Relaxed structures from a DFT study of SiMe3(NMe2) adsorbed on Si(110), with one H on each top Si atom

They can include metastable forms and reference structures, such as a clean host or a free molecule. Learned potentials proposed many of the starting structures, and made any amorphous part.

A slab (C5H39NSi61), relaxed in r2SCAN+rVV10 with the first 24 atoms held:
106
Lattice="11.531 0 0 0 10.8715 0 0 0 31" pbc="T T F"
H 0 0.874 5
H 3.844 0.874 5
H 7.687 0.874 5
H 1.922 3.203 5
H 5.766 3.203 5
H 9.609 3.203 5
H 0 6.309 5
H 3.844 6.309 5
H 7.687 6.309 5
H 1.922 8.639 5
H 5.766 8.639 5
H 9.609 8.639 5
Si 0 0 6.214
Si 3.844 0 6.214
Si 7.687 0 6.214
Si 1.922 4.077 6.214
Si 5.766 4.077 6.214
Si 9.609 4.077 6.214
Si 0 5.436 6.214
Si 3.844 5.436 6.214
Si 7.687 5.436 6.214
Si 1.922 9.513 6.214
Si 5.766 9.513 6.214
Si 9.609 9.513 6.214
Si 0 1.358 8.13
Si 3.844 1.359 8.129
Si 7.688 1.358 8.129
Si 1.921 2.717 8.127
Si 5.766 2.717 8.126
Si 9.61 2.717 8.129
Si 0 6.796 8.129
Si 3.844 6.796 8.128
Si 7.688 6.796 8.128
Si 1.922 8.155 8.129
Si 5.766 8.154 8.129
Si 9.609 8.155 8.129
Si 3.844 0 10.048
Si 7.687 0 10.05
Si 1.922 4.079 10.044
Si 5.766 4.079 10.04
Si 9.61 4.078 10.047
Si 0 5.438 10.049
Si 3.844 5.437 10.045
Si 7.688 5.436 10.045
Si 5.765 9.511 10.049
Si 0.001 10.87 10.05
Si 1.923 9.511 10.05
Si 9.609 9.512 10.05
Si 0.002 1.36 11.968
Si 3.846 1.366 11.964
Si 7.686 1.365 11.966
Si 1.923 2.722 11.962
Si 5.766 2.729 11.961
Si 9.611 2.719 11.967
Si 0 6.795 11.971
Si 3.844 6.784 11.972
Si 7.686 6.79 11.968
Si 1.925 8.15 11.97
Si 5.763 8.149 11.968
Si 9.607 8.153 11.971
Si 1.922 4.085 13.876
Si 5.763 4.08 13.884
Si 9.611 4.081 13.881
Si 0 5.427 13.882
Si 3.846 5.426 13.895
Si 7.688 5.422 13.88
Si 1.925 9.522 13.878
Si 5.765 9.526 13.872
Si 9.607 9.525 13.879
Si 0.002 10.863 13.879
Si 3.844 10.868 13.873
Si 7.686 10.87 13.877
H 0.003 0.864 15.093
H 3.847 0.867 15.089
H 7.682 0.87 15.094
H 1.904 3.189 15.073
H 5.766 3.161 15.058
H 9.614 3.204 15.092
H 0.002 6.298 15.098
H 3.839 6.332 15.082
H 7.704 6.307 15.085
H 1.93 8.652 15.095
H 5.763 8.661 15.09
H 9.604 8.654 15.095
H 5.873 6.945 16.608
H 7.383 3.985 16.654
H 3.55 2.662 16.797
H 2.45 4.803 16.963
H 5.201 2.463 17.382
N 4.43 4.411 17.549
C 4.255 2.97 17.577
C 7.348 4.125 17.736
C 3.165 5.099 17.74
H 3.299 6.18 17.668
C 5.984 6.881 17.692
H 8.26 4.652 18.031
H 6.962 7.295 17.951
H 5.229 7.527 18.145
H 7.383 3.138 18.202
Si 5.853 5.11 18.272
H 3.86 2.604 18.539
H 2.699 4.875 18.713
C 5.768 5.091 20.146
H 5.687 4.072 20.532
H 4.904 5.653 20.512
H 6.661 5.54 20.59

A slab (C5H39NSi61), relaxed in r2SCAN+rVV10 with the first 24 atoms held:
106
Lattice="11.531 0 0 0 10.8715 0 0 0 31" pbc="T T F"
H 0 0.874 5
H 3.844 0.874 5
H 7.687 0.874 5
H 1.922 3.203 5
H 5.766 3.203 5
H 9.609 3.203 5
H 0 6.309 5
H 3.844 6.309 5
H 7.687 6.309 5
H 1.922 8.639 5
H 5.766 8.639 5
H 9.609 8.639 5
Si 0 0 6.214
Si 3.844 0 6.214
Si 7.687 0 6.214
Si 1.922 4.077 6.214
Si 5.766 4.077 6.214
Si 9.609 4.077 6.214
Si 0 5.436 6.214
Si 3.844 5.436 6.214
Si 7.687 5.436 6.214
Si 1.922 9.513 6.214
Si 5.766 9.513 6.214
Si 9.609 9.513 6.214
Si -0.001 1.359 8.129
Si 3.843 1.359 8.129
Si 7.688 1.359 8.129
Si 1.921 2.718 8.129
Si 5.765 2.717 8.127
Si 9.609 2.718 8.129
Si 0 6.795 8.13
Si 3.843 6.795 8.127
Si 7.687 6.795 8.128
Si 1.921 8.154 8.129
Si 5.765 8.153 8.126
Si 9.609 8.154 8.129
Si -0.001 0.001 10.05
Si 1.921 4.075 10.049
Si 5.765 4.076 10.045
Si 9.609 4.076 10.049
Si -0.001 5.435 10.05
Si 3.843 5.434 10.044
Si 7.687 5.434 10.046
Si 1.921 9.514 10.048
Si 5.765 9.515 10.042
Si 9.608 9.514 10.049
Si 3.843 0.002 10.05
Si 7.687 0.002 10.05
Si 3.844 1.359 11.974
Si 7.685 1.36 11.972
Si 11.53 1.36 11.971
Si 1.922 2.718 11.972
Si 5.764 2.724 11.969
Si 9.607 2.719 11.972
Si -0.001 6.795 11.97
Si 3.843 6.793 11.962
Si 7.686 6.792 11.964
Si 1.922 8.153 11.966
Si 5.765 8.152 11.954
Si 9.607 8.153 11.968
Si 1.924 4.089 13.882
Si 5.764 4.094 13.878
Si 9.605 4.089 13.882
Si -0.001 5.428 13.882
Si 3.842 5.436 13.879
Si 7.685 5.435 13.882
Si 1.919 9.517 13.879
Si 5.765 9.514 13.863
Si 9.608 9.518 13.881
Si 3.844 10.857 13.884
Si 7.685 10.859 13.882
Si 11.53 10.861 13.88
H 0 0.862 15.094
H 3.851 0.855 15.101
H 7.677 0.857 15.099
H 1.927 3.217 15.097
H 5.762 3.193 15.07
H 9.603 3.216 15.097
H 0 6.303 15.095
H 3.839 6.323 15.078
H 7.689 6.32 15.084
H 1.912 8.639 15.09
H 5.768 8.618 15.057
H 9.61 8.642 15.093
H 4.023 8.121 16.554
H 7.409 8.067 16.668
H 4.482 4.064 16.954
H 6.903 4.078 17.002
H 3.581 5.47 17.524
H 7.765 5.501 17.593
N 5.671 5.686 17.566
C 4.125 8.184 17.639
C 4.476 4.871 17.697
C 6.874 4.889 17.74
C 7.21 8.179 17.735
H 4.186 9.243 17.905
H 7.114 9.248 17.944
H 3.209 7.793 18.086
Si 5.648 7.289 18.251
H 8.086 7.821 18.281
H 4.386 4.398 18.689
H 6.938 4.423 18.738
C 5.583 7.239 20.126
H 4.684 6.729 20.48
H 6.447 6.714 20.543
H 5.576 8.246 20.551

A slab (C5H39NSi61), relaxed in r2SCAN+rVV10 with the first 24 atoms held:
106
Lattice="11.531 0 0 0 10.8715 0 0 0 31" pbc="T T F"
H 0 0.874 5
H 3.844 0.874 5
H 7.687 0.874 5
H 1.922 3.203 5
H 5.766 3.203 5
H 9.609 3.203 5
H 0 6.309 5
H 3.844 6.309 5
H 7.687 6.309 5
H 1.922 8.639 5
H 5.766 8.639 5
H 9.609 8.639 5
Si 0 0 6.214
Si 3.844 0 6.214
Si 7.687 0 6.214
Si 1.922 4.077 6.214
Si 5.766 4.077 6.214
Si 9.609 4.077 6.214
Si 0 5.436 6.214
Si 3.844 5.436 6.214
Si 7.687 5.436 6.214
Si 1.922 9.513 6.214
Si 5.766 9.513 6.214
Si 9.609 9.513 6.214
Si 0.001 1.359 8.129
Si 3.844 1.359 8.13
Si 7.689 1.359 8.13
Si 1.922 2.718 8.129
Si 5.766 2.717 8.128
Si 9.611 2.718 8.129
Si 0.001 6.795 8.13
Si 3.844 6.795 8.128
Si 7.689 6.795 8.128
Si 1.923 8.155 8.13
Si 5.766 8.154 8.126
Si 9.61 8.155 8.129
Si 0.002 0.002 10.05
Si 1.923 4.076 10.05
Si 5.767 4.076 10.046
Si 9.611 4.076 10.05
Si 0.002 5.436 10.05
Si 3.845 5.435 10.046
Si 7.689 5.434 10.045
Si 1.924 9.514 10.05
Si 5.767 9.515 10.042
Si 9.611 9.514 10.049
Si 3.845 0.002 10.051
Si 7.689 0.002 10.051
Si 0.002 1.36 11.971
Si 3.848 1.361 11.974
Si 7.688 1.36 11.975
Si 1.925 2.72 11.973
Si 5.768 2.725 11.971
Si 9.611 2.719 11.973
Si 0.002 6.795 11.97
Si 3.846 6.793 11.965
Si 7.69 6.793 11.963
Si 1.925 8.153 11.969
Si 5.768 8.152 11.955
Si 9.611 8.154 11.967
Si 1.927 4.09 13.883
Si 5.769 4.096 13.881
Si 9.609 4.09 13.882
Si 0.003 5.429 13.883
Si 3.847 5.435 13.884
Si 7.691 5.437 13.881
Si 1.925 9.519 13.881
Si 5.768 9.515 13.865
Si 9.613 9.518 13.88
Si 0.003 10.862 13.88
Si 3.848 10.86 13.883
Si 7.689 10.858 13.884
H 0.002 0.863 15.095
H 3.856 0.857 15.101
H 7.682 0.855 15.102
H 1.929 3.217 15.098
H 5.772 3.195 15.073
H 9.607 3.217 15.097
H 0.003 6.304 15.096
H 3.843 6.321 15.086
H 7.696 6.325 15.08
H 1.923 8.643 15.094
H 5.766 8.618 15.058
H 9.62 8.64 15.091
H 7.506 8.115 16.582
H 4.132 8.069 16.668
H 4.638 4.06 17.019
H 7.059 4.061 16.968
H 7.953 5.473 17.536
H 3.768 5.478 17.608
N 5.861 5.676 17.577
C 7.061 4.868 17.71
C 4.316 8.168 17.739
C 7.398 8.18 17.666
C 4.664 4.872 17.755
H 7.329 9.239 17.929
H 4.406 9.235 17.963
H 8.314 7.794 18.12
Si 5.874 7.278 18.266
H 3.434 7.801 18.268
H 7.154 4.398 18.703
H 4.604 4.408 18.753
C 5.918 7.223 20.142
H 5.046 6.703 20.546
H 6.81 6.707 20.506
H 5.925 8.23 20.568

A slab (C5H39NSi61), relaxed in r2SCAN+rVV10 with the first 24 atoms held:
106
Lattice="11.531 0 0 0 10.8715 0 0 0 31" pbc="T T F"
H 0 0.874 5
H 3.844 0.874 5
H 7.687 0.874 5
H 1.922 3.203 5
H 5.766 3.203 5
H 9.609 3.203 5
H 0 6.309 5
H 3.844 6.309 5
H 7.687 6.309 5
H 1.922 8.639 5
H 5.766 8.639 5
H 9.609 8.639 5
Si 0 0 6.214
Si 3.844 0 6.214
Si 7.687 0 6.214
Si 1.922 4.077 6.214
Si 5.766 4.077 6.214
Si 9.609 4.077 6.214
Si 0 5.436 6.214
Si 3.844 5.436 6.214
Si 7.687 5.436 6.214
Si 1.922 9.513 6.214
Si 5.766 9.513 6.214
Si 9.609 9.513 6.214
Si 0 1.359 8.129
Si 3.844 1.359 8.129
Si 7.688 1.359 8.128
Si 1.922 2.718 8.13
Si 5.766 2.718 8.127
Si 9.609 2.718 8.128
Si 0 6.795 8.129
Si 3.844 6.795 8.129
Si 7.688 6.796 8.129
Si 1.922 8.154 8.129
Si 5.766 8.154 8.129
Si 9.61 8.154 8.129
Si 0 -0.001 10.047
Si 7.688 -0.001 10.045
Si 1.922 4.079 10.049
Si 5.766 4.079 10.044
Si 9.61 4.078 10.046
Si -0.001 5.438 10.05
Si 3.844 5.437 10.048
Si 7.688 5.438 10.049
Si 1.922 9.512 10.048
Si 5.767 9.511 10.048
Si 9.609 9.512 10.05
Si 3.845 10.87 10.048
Si 0 1.36 11.965
Si 3.845 1.36 11.966
Si 7.687 1.357 11.963
Si 1.923 2.718 11.968
Si 5.768 2.718 11.96
Si 9.608 2.718 11.963
Si 3.845 6.795 11.969
Si 7.689 6.793 11.972
Si 11.529 6.796 11.971
Si 1.922 8.153 11.968
Si 5.767 8.155 11.97
Si 9.608 8.159 11.976
Si 7.683 0.011 13.887
Si 1.924 4.084 13.88
Si 5.765 4.082 13.87
Si 9.612 4.078 13.877
Si 0 5.425 13.88
Si 3.845 5.426 13.878
Si 7.689 5.423 13.884
Si 1.922 9.522 13.877
Si 5.77 9.525 13.879
Si 9.603 9.534 13.886
Si 0.002 10.867 13.878
Si 3.845 10.863 13.877
H 0.018 0.877 15.086
H 3.838 0.866 15.09
H 7.662 0.902 15.09
H 1.926 3.21 15.095
H 5.758 3.193 15.072
H 9.621 3.19 15.081
H 3.849 6.297 15.094
H 7.688 6.3 15.095
H 11.529 6.296 15.096
H 1.922 8.65 15.092
H 5.765 8.647 15.09
H 9.607 8.658 15.098
H 7.644 3.841 16.581
H 9.557 0.374 16.675
H 7.568 9.908 16.81
H 4.964 1.959 16.962
H 9.638 1.93 17.504
N 7.786 0.95 17.64
C 9.232 0.92 17.571
H 6.135 10.523 17.64
C 7.659 3.871 17.672
C 7.225 10.487 17.678
C 5.146 2.138 18.024
H 8.686 4.068 17.988
H 7.054 4.723 17.992
H 4.636 3.067 18.295
H 9.69 0.421 18.44
Si 6.972 2.287 18.391
H 4.672 1.333 18.589
H 7.521 9.923 18.577
C 7.218 2.321 20.25
H 8.278 2.395 20.508
H 6.826 1.415 20.72
H 6.71 3.175 20.706
